Relaxed surfaces of MnPt3Co4 (R-3m)

Miller indices refer to the conventional cell with roughly a = 5.3 Å, c = 25.4 Å. A slab's termination, or an adsorbate's site, needn't be the most stable one. Unless it was free, the lattice is the bulk crystal's, which may come from another functional.

A (0001) slab (8 Co, 2 Mn and 6 Pt atoms, net moment 23.8 μB), relaxed in RPBE:
16
Lattice="5.379 0 0 -2.6895 4.6583 0 0 0 20.7232" pbc="T T F"
Mn 0 0 7.164
Pt -1.343 2.33 7.237
Pt 1.343 2.33 7.237
Pt 0 4.656 7.237
Co 1.349 0.779 9.424
Co 4.03 0.779 9.424
Co 0 3.106 9.352
Co 2.689 3.101 9.424
Co 0 1.557 11.299
Co -1.341 3.88 11.299
Co 1.341 3.88 11.299
Co 2.689 1.553 11.371
Pt 2.689 0.002 13.486
Pt 1.347 2.328 13.486
Pt 4.032 2.328 13.486
Mn 0 0 13.559

A (0001) slab with O added as an adsorbate (24 Co, 6 Mn, 1 O and 18 Pt atoms, net moment 69 μB), relaxed in RPBE with the first 24 atoms held:
49
Lattice="0 9.3166 0 -8.0684 4.6583 0 0 0 20.7232" pbc="T T F"
Mn 0 0 5.914
Mn -2.689 4.658 5.914
Mn -5.379 9.317 5.914
Pt -4.036 2.33 5.987
Pt -1.343 2.33 5.987
Pt -5.379 4.656 5.987
Pt 0 4.656 5.987
Pt -6.726 6.989 5.987
Pt -4.032 6.989 5.987
Pt -1.347 6.989 5.987
Pt -2.689 9.314 5.987
Pt -6.722 11.647 5.987
Co -5.379 3.106 8.102
Co 0 3.106 8.102
Co -2.689 7.764 8.102
Co -1.349 0.779 8.174
Co -2.689 3.101 8.174
Co -6.72 5.437 8.174
Co -4.038 5.437 8.174
Co -1.341 5.437 8.174
Co -5.379 7.759 8.174
Co 0 7.759 8.174
Co -6.728 10.095 8.174
Co -4.03 10.095 8.174
Co -4.041 3.89 10.046
Co -1.348 3.872 10.046
Co -2.679 6.213 10.046
Co -6.719 8.53 10.046
Co -4.028 8.549 10.046
Co -5.39 10.87 10.046
Co 0.001 1.549 10.055
Co -6.727 3.883 10.055
Co -5.386 6.208 10.115
Co -1.342 8.543 10.055
Co -8.067 10.877 10.115
Co -2.684 10.865 10.115
Pt -4.033 2.328 12.215
Pt -1.34 2.316 12.227
Pt -5.392 4.661 12.227
Pt 0 4.66 12.215
Pt -6.728 6.974 12.228
Pt -4.036 6.987 12.215
Pt -1.336 6.998 12.227
Pt -2.676 9.319 12.228
Pt -6.733 11.656 12.228
Mn -2.689 4.658 12.288
Mn -5.379 9.317 12.297
Mn 0 0 12.71
O 0 0 14.301

A (0001) slab (24 Co, 6 Mn and 18 Pt atoms, net moment 70.7 μB), relaxed in RPBE with the first 24 atoms held:
48
Lattice="0 9.3166 0 -8.0684 4.6583 0 0 0 20.7232" pbc="T T F"
Mn 0 0 5.914
Mn -2.689 4.658 5.914
Mn -5.379 9.317 5.914
Pt -4.036 2.33 5.987
Pt -1.343 2.33 5.987
Pt -5.379 4.656 5.987
Pt 0 4.656 5.987
Pt -6.726 6.989 5.987
Pt -4.032 6.989 5.987
Pt -1.347 6.989 5.987
Pt -2.689 9.314 5.987
Pt -6.722 11.647 5.987
Co -5.379 3.106 8.102
Co 0 3.106 8.102
Co -2.689 7.764 8.102
Co -1.349 0.779 8.174
Co -2.689 3.101 8.174
Co -6.72 5.437 8.174
Co -4.038 5.437 8.174
Co -1.341 5.437 8.174
Co -5.379 7.759 8.174
Co 0 7.759 8.174
Co -6.728 10.095 8.174
Co -4.03 10.095 8.174
Co 0 1.561 10.047
Co -6.717 3.878 10.047
Co -4.04 3.878 10.046
Co -1.339 3.879 10.046
Co -2.69 6.218 10.046
Co -6.73 8.537 10.046
Co -4.028 8.537 10.046
Co -1.352 8.536 10.047
Co -5.379 10.876 10.046
Co -2.689 1.552 10.121
Co -5.38 6.211 10.121
Co 0 6.212 10.121
Pt -4.033 2.328 12.235
Pt -1.347 2.328 12.235
Pt -5.379 4.66 12.235
Pt 0 4.66 12.235
Pt -6.722 6.987 12.236
Pt -4.036 6.986 12.235
Pt -1.343 6.986 12.235
Pt -2.69 9.319 12.236
Pt -6.725 11.645 12.236
Mn 0 0 12.301
Mn -2.689 4.658 12.3
Mn -5.379 9.317 12.3
